Relaxed surfaces of Ba3SiO5 (I4/mcm)

Miller indices refer to the conventional cell with roughly a = 7.3 Å, c = 11.2 Å. A slab's termination, or an adsorbate's site, needn't be the most stable one. Unless it was free, the lattice is the bulk crystal's, which may come from another functional.

A (101) slab (36 Ba, 60 O and 12 Si atoms), relaxed in r2SCAN+rVV10 with the first 42 atoms held:
108
Lattice="7.6094 0 0 -0.698 12.7513 0 0 0 34.083" pbc="T T F"
O 1.075 0.473 13.783
O 4.531 6.849 13.783
O 4.154 1.873 13.994
O 0 8.249 13.994
O 7.232 3.273 14.205
O 3.079 9.649 14.205
Ba 4.627 4.244 15.101
Ba 0.473 10.619 15.101
O 1.959 4.118 15.27
O 5.415 10.494 15.27
Ba 6.231 0.747 15.518
Si 0.349 3.935 15.518
Ba 2.077 7.123 15.518
Si 3.805 10.311 15.518
O 7.232 5.384 15.765
O 3.079 11.76 15.765
Ba 2.426 1.312 15.935
Ba 5.882 7.688 15.935
O 0.19 2.965 16.83
O 3.646 9.341 16.83
O 4.154 5.997 17.042
O 0 12.373 17.042
O 4.661 2.654 17.253
O 0.508 9.029 17.253
Ba 2.426 4.307 18.148
Ba 5.882 10.682 18.148
O 5.229 0.235 18.318
O 1.075 6.61 18.318
Si 4.503 1.684 18.565
Ba 6.231 4.872 18.565
Si 0.349 8.059 18.565
Ba 2.077 11.247 18.565
O 2.892 1.501 18.813
O 6.348 7.877 18.813
Ba 0.225 1.375 18.983
Ba 3.68 7.751 18.983
O 5.229 2.346 19.878
O 1.075 8.722 19.878
O 0.698 3.746 20.089
O 4.154 10.122 20.089
O 3.777 5.146 20.3
O -0.377 11.522 20.3
O 6.904 12.665 8.255
O 6.338 7.273 8.54
O 3.109 0.964 8.585
Ba 0.57 2.134 8.679
Ba 4.004 8.716 9.028
O 1.188 8.486 9.143
O 5.39 2.396 9.257
Ba 1.03 11.457 9.375
Si 3.793 2.079 9.534
Si -0.409 8.257 9.511
O 2.957 3.507 9.571
Ba 5.002 12.309 9.627
Ba 5.44 5.077 9.659
O 6.396 9.676 9.725
Ba 1.621 5.737 9.88
O 3.494 10.407 10.725
O -0.044 4.26 10.765
O -0.346 7.494 10.985
O 3.791 1.417 11.056
O 3.953 7.097 11.089
O 0.556 0.84 11.165
Ba 1.759 8.822 12.043
Ba 5.995 2.407 12.054
O 4.556 4.741 12.223
O 0.399 11.129 12.191
Ba 5.618 9.424 12.426
Si -0.33 12.582 12.438
Ba 2.138 2.946 12.462
Si 3.814 6.183 12.462
O 2.202 5.988 12.668
O 5.666 12.369 12.658
Ba 3.014 12.278 12.837
Ba 7.154 5.89 12.959
Ba 1.153 6.104 21.124
Ba 4.596 12.468 21.246
O 6.106 6.007 21.415
O 1.943 12.377 21.425
Si 4.493 5.811 21.621
Ba 6.17 9.048 21.621
Si 0.33 12.164 21.645
Ba 2.69 2.571 21.657
O 0.299 0.866 21.892
O 3.752 7.253 21.86
Ba 6.548 3.172 22.04
Ba 2.312 9.587 22.029
O 0.142 11.155 22.918
O 4.354 4.898 22.994
O 4.516 10.577 23.027
O 1.044 4.5 23.098
O 0.742 7.734 23.318
O 4.814 1.587 23.358
Ba 6.686 6.258 24.203
O 1.911 2.319 24.358
Ba 2.868 6.918 24.424
O 5.35 8.488 24.512
Si 4.514 9.916 24.549
Ba 2.607 12.437 24.456
Si 1.107 3.738 24.572
Ba 7.278 0.537 24.708
O 2.917 9.598 24.827
O 7.119 3.509 24.94
Ba 4.304 3.279 25.055
Ba 0.128 9.861 25.404
O 1.97 4.721 25.543
O 5.198 11.031 25.498
O 0.705 12.081 25.828

A (100) slab (30 Ba, 50 O and 10 Si atoms), relaxed in r2SCAN+rVV10 with the first 30 atoms held:
90
Lattice="7.2519 0 0 0 11.244 0 0 0 32.9365" pbc="T T F"
O 0.928 1.829 13.77
O 6.324 3.793 13.77
O 6.324 7.451 13.77
O 0.928 9.415 13.77
Ba 5.936 0 14.159
Ba 1.316 5.622 14.159
Ba 2.31 0 15.152
Ba 4.942 5.622 15.152
O 4.554 1.829 15.54
O 2.698 3.793 15.54
O 2.698 7.451 15.54
O 4.554 9.415 15.54
O 0 0 16.468
Ba 0 2.811 16.468
Si 3.626 2.811 16.468
O 0 5.622 16.468
Ba 0 8.433 16.468
Si 3.626 8.433 16.468
O 2.698 1.829 17.396
O 4.554 3.793 17.396
O 4.554 7.451 17.396
O 2.698 9.415 17.396
Ba 4.942 0 17.785
Ba 2.31 5.622 17.785
Ba 1.316 0 18.778
Ba 5.936 5.622 18.778
O 6.324 1.829 19.166
O 0.928 3.793 19.166
O 0.928 7.451 19.166
O 6.324 9.415 19.166
Ba 2.537 0 8.039
Ba 4.715 5.622 8.039
O 4.77 2.045 8.423
O 2.482 3.577 8.423
O 2.482 7.667 8.423
O 4.77 9.199 8.423
O 0.429 0 9.138
O 6.823 5.622 9.138
Ba 0 2.811 9.322
Si 3.626 2.811 9.291
Ba 0 8.433 9.322
Si 3.626 8.433 9.291
O 2.908 1.66 10.223
O 4.344 3.962 10.223
O 4.344 7.282 10.223
O 2.908 9.584 10.223
Ba 5.125 0 10.416
Ba 2.127 5.622 10.416
Ba 1.421 0 11.59
Ba 5.831 5.622 11.59
O 6.33 1.85 11.886
O 0.922 3.772 11.886
O 0.922 7.472 11.886
O 6.33 9.394 11.886
Si 0 2.811 12.843
Ba 3.626 2.811 12.835
Si 0 8.433 12.843
Ba 3.626 8.433 12.835
O 3.671 0 12.873
O 3.581 5.622 12.873
O 3.581 0 20.064
Si 0 2.811 20.093
Ba 3.626 2.811 20.101
O 3.671 5.622 20.064
Si 0 8.433 20.093
Ba 3.626 8.433 20.101
O 0.922 1.85 21.051
O 6.33 3.772 21.051
O 6.33 7.472 21.051
O 0.922 9.394 21.051
Ba 5.831 0 21.346
Ba 1.421 5.622 21.346
Ba 2.127 0 22.52
Ba 5.125 5.622 22.52
O 4.344 1.66 22.713
O 2.908 3.962 22.713
O 2.908 7.282 22.713
O 4.344 9.584 22.713
Ba 0 2.811 23.614
Si 3.626 2.811 23.645
Ba 0 8.433 23.614
Si 3.626 8.433 23.645
O 6.823 0 23.799
O 0.429 5.622 23.799
O 2.482 2.045 24.514
O 4.77 3.577 24.514
O 4.77 7.667 24.514
O 2.482 9.199 24.514
Ba 4.715 0 24.897
Ba 2.537 5.622 24.897

A (112) slab (30 Ba, 50 O and 10 Si atoms), relaxed in r2SCAN+rVV10 with the first 32 atoms held:
90
Lattice="7.6094 0 0 0 10.2558 0 0 0 34.7432" pbc="T T F"
O 2.892 7.692 13.891
Ba 0.225 7.692 14.102
O 5.229 6.379 14.245
O 5.229 9.004 14.245
O 4.344 2.564 15.215
Ba 2.775 0 15.477
Ba 6.58 0.702 15.477
Ba 6.58 4.425 15.477
Ba 2.775 5.128 15.477
O 1.206 2.564 15.74
O 0.321 6.379 16.71
O 0.321 9.004 16.71
Ba 5.325 7.692 16.853
O 2.657 7.692 17.064
O 4.852 0 17.372
Si 1.047 2.564 17.372
O 4.852 5.128 17.372
Si 1.047 7.692 17.372
O 7.046 2.564 17.679
Ba 4.378 2.564 17.891
O 1.773 1.251 18.034
O 1.773 3.876 18.034
O 0.888 7.692 19.003
Ba 6.929 0 19.266
Ba 6.929 5.128 19.266
Ba 3.124 5.83 19.266
Ba 3.124 9.553 19.266
O 5.359 7.692 19.528
O 4.475 1.251 20.498
O 4.475 3.876 20.498
Ba 1.869 2.564 20.641
O 6.811 2.564 20.853
Ba 6.249 4.435 8.168
Ba 1.483 0.029 8.326
O 0.674 2.535 8.364
O 7.062 6.424 9.267
Ba 4.581 7.828 9.297
O 1.836 7.824 9.432
O 7.049 9.043 9.407
O 3.658 0.068 9.54
O 4.394 5.059 9.631
Si 0.306 2.554 9.948
Si 0.26 7.7 9.865
O 6.29 2.664 10.126
Ba 3.663 2.581 10.238
O 0.912 1.208 10.663
O 0.993 3.819 10.718
O 0.275 7.605 11.508
Ba 2.41 5.792 11.55
Ba 6.253 0.058 11.71
Ba 6.239 5.14 11.776
Ba 2.405 9.54 11.768
O 4.652 7.714 11.932
O 3.824 1.265 12.873
O 3.816 3.88 12.882
Ba 1.22 2.583 13.131
O 6.145 2.572 13.309
Si 4.529 2.574 13.574
O 0.754 5.145 13.62
Si 4.499 7.692 13.579
O 0.688 10.246 13.599
O 1.407 0.01 21.145
O 1.34 5.111 21.123
Si 5.205 2.564 21.164
Si 5.175 7.682 21.169
O 3.559 7.684 21.434
Ba 0.874 7.672 21.612
O 5.888 6.376 21.861
O 5.88 8.991 21.87
O 5.052 2.542 22.811
Ba 7.298 0.716 22.975
Ba 3.464 5.116 22.967
Ba 3.451 10.198 23.033
O 1.819 2.651 23.235
Ba 7.294 4.464 23.193
O 1.101 6.437 24.025
O 1.182 9.048 24.08
Ba 6.041 7.675 24.505
O 3.413 7.592 24.617
Si 1.788 7.701 24.795
Si 1.834 2.555 24.878
O 5.31 5.197 25.112
O 6.046 10.188 25.204
O 2.654 1.213 25.336
O 0.258 2.432 25.312
Ba 5.122 2.428 25.446
O 2.642 3.832 25.476
O 1.42 7.721 26.379
Ba 0.611 10.227 26.417
Ba 3.455 5.821 26.575

A (111) slab (30 Ba, 50 O and 10 Si atoms), relaxed in r2SCAN+rVV10 with the first 40 atoms held:
90
Lattice="10.2558 0 0 -5.1279 12.3581 0 0 0 29.0371" pbc="T T F"
O 0 5.115 12.186
O 5.128 5.115 12.186
Ba 0.702 11.294 12.186
Ba 4.425 11.294 12.186
O 2.564 2.932 12.566
O 2.564 9.086 12.621
Ba 7.692 4.824 12.825
O 1.251 0.6 12.944
O 3.876 0.6 12.944
Si 2.564 1.494 13.352
Si 7.692 1.494 13.352
Ba 0 7.673 13.352
Ba 5.128 7.673 13.352
O 6.379 2.388 13.76
O 9.004 2.388 13.76
Ba -2.564 10.522 13.879
O 7.692 0.055 14.139
O 2.564 6.26 14.083
Ba 0.702 4.051 14.519
Ba 4.425 4.051 14.519
O 0 10.23 14.519
O 5.128 10.23 14.519
O -2.564 8.047 14.898
O 2.564 1.843 14.954
Ba 2.564 9.939 15.158
O -1.251 5.715 15.277
O 6.379 5.715 15.277
Ba 0 0.43 15.685
Ba 5.128 0.43 15.685
Si -2.564 6.609 15.685
Si 2.564 6.609 15.685
O 1.251 7.503 16.093
O 3.876 7.503 16.093
Ba 7.692 3.279 16.212
O -2.564 11.375 16.416
O 2.564 5.17 16.471
O 0 2.987 16.851
O 5.128 2.987 16.851
Ba -0.702 9.166 16.851
Ba 5.83 9.166 16.851
O 7.432 5.176 8.164
O 6.887 2.449 8.666
Si 7.776 3.784 8.921
Ba 8.057 0.26 9.039
O -0.86 3.534 8.974
Ba 0.052 9.787 9.088
O -2.282 8.549 9.463
Ba -0.72 6.095 9.815
Ba 5.948 6.455 9.79
O -0.158 12.077 9.829
O 0.055 0.261 10.035
O 2.472 10.102 10.193
Ba -2.723 11.96 10.435
O 7.405 4.194 10.506
O 1.212 7.789 10.649
O 3.85 7.713 10.764
Ba 5.45 2.429 10.968
Si 2.563 8.676 11.015
Si -2.46 8.755 11.07
Ba -0.12 2.521 11.211
O -3.761 9.628 11.534
Ba 2.616 5.466 11.611
O -1.16 9.603 11.597
O 7.692 1.148 11.739
O -2.515 7.253 11.724
O 7.642 0.849 17.313
O -2.564 6.955 17.298
Ba 2.512 2.637 17.426
O 1.16 10.858 17.44
O 3.761 10.833 17.503
Ba 5.248 5.581 17.826
Si 2.46 11.705 17.967
Si -2.563 11.784 18.022
Ba -0.322 5.674 18.07
O 1.278 0.39 18.273
O 3.916 0.314 18.388
O 7.978 3.909 18.531
Ba 2.723 8.501 18.603
O -2.472 10.359 18.844
O 5.073 7.841 19.002
Ba 9.436 1.647 19.247
Ba 5.848 2.007 19.222
O 0.158 8.384 19.208
O 2.282 11.912 19.574
Ba -0.052 10.673 19.949
Ba -2.929 7.842 19.998
Si 7.608 4.319 20.116
O 5.988 4.569 20.063
O -1.76 5.654 20.371
O 7.952 2.926 20.873

A (211) slab (24 Ba, 40 O and 8 Si atoms), relaxed in r2SCAN+rVV10 with the first 27 atoms held:
72
Lattice="7.6094 0 0 -2.7576 12.4691 0 0 0 28.5547" pbc="T T F"
O -0.377 2.335 12.03
O -0.563 11.695 12.067
Ba 4.378 11.888 12.154
Ba 2.426 4.891 12.581
O 0.698 6.907 12.719
Ba -1.03 8.922 12.858
Ba 4.627 1.926 13.285
O 1.959 2.119 13.372
O 1.773 11.478 13.409
Si 0.349 2.399 13.498
Ba 2.775 8.634 13.498
O 5.229 6.996 14.132
O 0.19 3.886 14.169
O 4.852 10.36 14.277
O 7.232 1.256 14.422
O 4.661 4.365 14.385
Si 4.503 5.852 15.056
O 0.321 9.242 15.146
Ba -0.681 12.087 15.056
O 2.892 6.133 15.183
Ba 0.225 6.326 15.27
Ba 3.124 11.798 15.697
O 4.154 1.345 15.835
Ba 2.426 3.36 15.974
Ba 5.325 8.833 16.401
O 5.229 5.916 16.525
O 2.657 9.025 16.488
O 1.373 5.504 8.181
O 0.849 2.833 8.694
Ba 3.925 5.178 8.884
O 3.683 8.187 8.937
Si 0.506 4.401 8.986
O 6.472 4.563 8.997
Ba 2.822 10.591 9.158
O 4.732 12.032 9.499
Ba 6.114 2.032 9.648
Ba -1.11 10.458 9.551
Ba 1.091 7.287 10.134
O -1.485 7.891 10.164
Si 4.502 8.031 10.339
Ba 2.109 1.842 10.629
O 0.966 4.68 10.572
O 4.112 3.405 10.801
O 4.489 0.018 10.895
O 3.851 6.77 11.143
O 4.334 9.477 11.122
O 1.162 9.932 11.184
Si 1.042 11.403 11.944
Ba 6.264 5.131 12.049
Si 1.071 9.361 16.617
Ba 6.152 3.088 16.778
O 0.843 10.89 17.111
O -2.185 11.358 17.192
O 1.132 1.548 17.295
O 0.711 4.896 17.562
O 0.348 8.247 17.591
Si 0.393 0.291 18.03
O 3.795 3.611 18
Ba 2.795 6.593 18.027
O 6.394 0.562 18.097
Ba 3.844 0.792 18.698
O 4.904 8.434 18.882
Ba -1.25 6.305 19.01
Ba -0.521 10.18 19.37
O 1.048 0.105 19.506
O 5.969 3.676 19.469
Ba 1.017 3.086 19.588
Si 4.326 3.879 19.562
Ba 3.673 10.562 19.713
O 4.034 5.447 19.886
O 1.504 11.052 20.147
O 3.467 2.808 20.413

A (301) slab (30 Ba, 50 O and 10 Si atoms), relaxed in r2SCAN+rVV10 with the first 35 atoms held:
90
Lattice="7.2519 0 0 -3.626 17.2514 0 0 0 28.6627" pbc="T T F"
O 2.698 1.593 12.078
Ba 1.316 16.975 12.073
O 4.554 3.514 12.491
Ba 0 8.245 12.559
Si 3.626 8.245 12.559
O -2.698 12.976 12.627
O 2.698 14.897 13.04
Ba -2.31 16.766 13.044
O 0 10.993 13.15
Ba 2.31 5.22 13.255
O 4.554 7.089 13.26
O 2.698 9.01 13.673
Ba 0 13.741 13.74
Si 3.626 13.741 13.74
O 6.324 1.221 13.808
O 0.928 3.142 14.221
Ba 5.936 5.011 14.226
O 0 16.489 14.331
Ba 4.942 10.716 14.437
O 2.698 12.585 14.441
Si 0 1.986 14.922
Ba 3.626 1.986 14.922
O -2.698 14.507 14.854
O 0.928 6.717 14.99
O -0.928 8.638 15.403
Ba 1.316 10.507 15.408
O 3.626 4.734 15.513
O 0.928 0.83 15.623
Ba 2.31 16.213 15.618
O 6.324 2.752 16.036
Si 0 7.483 16.104
Ba 3.626 7.483 16.104
O -0.928 12.213 16.172
O 0.928 14.135 16.585
Ba -1.316 16.004 16.589
O 1.376 8.346 8.336
O -0.905 9.987 8.382
Ba 0.958 11.958 8.434
Si 0.069 8.918 9.136
Ba 3.747 9.28 9.116
O -1.129 13.834 9.24
O 3.168 11.645 9.458
Ba 2.58 0.189 9.561
O 1.063 15.478 9.567
Ba 1.343 6.023 9.708
O -0.801 7.625 9.712
Si -0.02 14.473 10.247
O 4.62 1.963 10.33
Ba 3.583 14.518 10.307
O 0.669 9.794 10.407
O 2.691 3.896 10.647
O -3.206 17.211 10.629
Ba 4.959 5.765 10.768
Ba -1.405 11.507 10.919
O 0.781 13.194 10.904
Si 3.639 2.744 11.364
O 2.73 7.419 11.415
O -0.796 15.367 11.391
Ba -0.026 2.542 11.575
O -0.081 5.31 11.635
O 4.53 9.359 11.772
Ba 2.223 11.267 11.961
O 3.632 10.433 16.624
Ba 1.396 4.47 16.836
O -0.938 6.317 16.761
O 4.307 0.433 17.019
O 0.962 8.266 17.162
Ba 3.618 13.056 17.165
Si 0.006 12.973 17.3
O 2.935 2.56 17.942
O 1.044 11.876 17.93
O 3.196 15.788 17.938
Ba 5.148 4.181 17.986
Ba -1.376 9.995 18.076
O 2.997 5.793 18.186
O -0.982 13.75 18.327
Ba 0.157 1.2 18.444
Si 3.708 1.181 18.372
O 4.255 8.031 18.823
O 2.638 0.103 18.974
O 0.376 3.884 19.129
Ba 1.084 15.544 19.138
Ba 2.113 9.688 19.264
O 4.958 1.481 19.355
Si 3.541 6.702 19.457
Ba -0.293 6.875 19.767
O -0.086 9.266 19.938
O 4.595 5.682 20.183
Ba 2.396 4 20.346
O 2.248 7.006 20.381

A (321) slab (36 Ba, 60 O and 12 Si atoms), relaxed in r2SCAN+rVV10 with the first 48 atoms held:
108
Lattice="7.6094 0 0 -2.0596 19.625 0 0 0 29.2683" pbc="T T F"
Ba 5.325 9.8 12.219
O 2.657 10.004 12.274
O 5.927 14.94 12.251
Ba 2.077 0.489 12.355
Si 1.047 10.301 12.355
Ba 2.426 4.329 12.667
O 4.154 2.317 12.85
O 5.229 6.94 12.805
O 0.888 11.876 12.781
O 5.359 12.383 12.918
O 1.019 17.319 12.895
Ba 5.882 0.305 13.033
Ba 6.231 4.146 13.345
Si 5.201 13.958 13.345
O 0.321 9.319 13.449
O 3.59 14.255 13.425
Ba 0.923 14.459 13.48
O 0.698 5.974 13.84
O 1.075 2.629 14.231
Ba -1.586 17.114 14.199
Ba 2.775 7.803 14.335
O 3.355 17.318 14.254
Si 1.745 17.615 14.335
Ba 3.124 11.643 14.647
O 4.852 9.631 14.83
O 5.927 14.254 14.785
O 1.586 19.19 14.761
O 0.508 0.072 14.898
O 3.777 5.008 14.875
Ba 6.58 7.619 15.013
Si 0.349 1.647 15.325
Ba -0.681 11.46 15.325
O 6.348 1.944 15.405
O 1.019 16.633 15.429
Ba 3.68 2.148 15.46
O 1.396 13.288 15.82
Ba 1.171 4.803 16.179
O 6.113 5.007 16.234
O 1.773 9.943 16.211
Si 4.503 5.304 16.315
Ba 3.473 15.117 16.315
Ba 3.822 18.957 16.626
O 4.344 6.879 16.741
O 1.075 1.943 16.765
O 5.55 16.945 16.81
O 1.206 7.386 16.878
O 4.475 12.322 16.855
Ba -0.332 14.933 16.993
O 3.937 6.891 8.082
O 4.838 0.264 8.587
Ba 6.091 5.648 8.649
Ba 6.516 9.285 8.745
Ba 2.211 5.386 8.835
O 7.105 3.178 8.933
O 0.553 7.321 8.893
Ba 7.385 0.092 9.35
Ba 2.94 8.797 9.39
O 2.268 17.333 9.52
O 0.264 19.072 9.53
Si 1.911 18.925 9.556
O 4.843 10.901 9.78
Ba 4.529 2.364 10.202
O 1.903 2.888 10.258
Si 0.287 3.173 10.358
O 5.35 7.724 10.392
Ba -0.063 16.651 10.578
O 4.659 5.117 10.84
Ba -0.704 12.731 10.752
O 1.256 14.193 10.751
O 0.357 10.112 10.852
O 0.168 4.684 11.004
Ba 3.098 12.576 11.078
O 2.344 19.462 11.079
O 7.186 2.034 11.312
Si 4.526 6.659 11.36
O 2.922 6.997 11.358
O 5.506 18.238 11.495
Ba 0.253 7.16 11.614
Ba 3.511 16.62 11.59
Si 1.065 8.981 17.319
O -0.572 9.108 17.36
Ba -0.029 18.697 17.444
O 3.774 4.43 17.49
Ba 4.447 9.79 17.593
O 4.149 1.213 17.935
O -0.75 12.294 17.922
O 2.489 17.416 18.114
Ba 6.234 2.557 18.178
Si 5.296 12.671 18.278
Ba 1.865 12.351 18.435
Ba 6.681 6.708 18.521
O 5.132 14.262 18.506
O 1.96 14.822 18.478
O 5.185 19.583 18.592
O 1.874 9.055 18.725
O 0.803 5.16 18.77
Ba 2.716 6.616 18.905
Ba 2.249 2.547 19.122
Si 1.758 16.305 19.133
O 0.163 16.658 19.099
O 4.533 11.643 19.28
Ba 5.144 16.636 19.605
O 1.843 0.21 20.03
Si 0.195 0.355 20.114
O -0.096 1.976 20.22
Ba 2.401 19.062 20.436
O 2.519 16.577 20.532
O 4.926 19.014 21.101
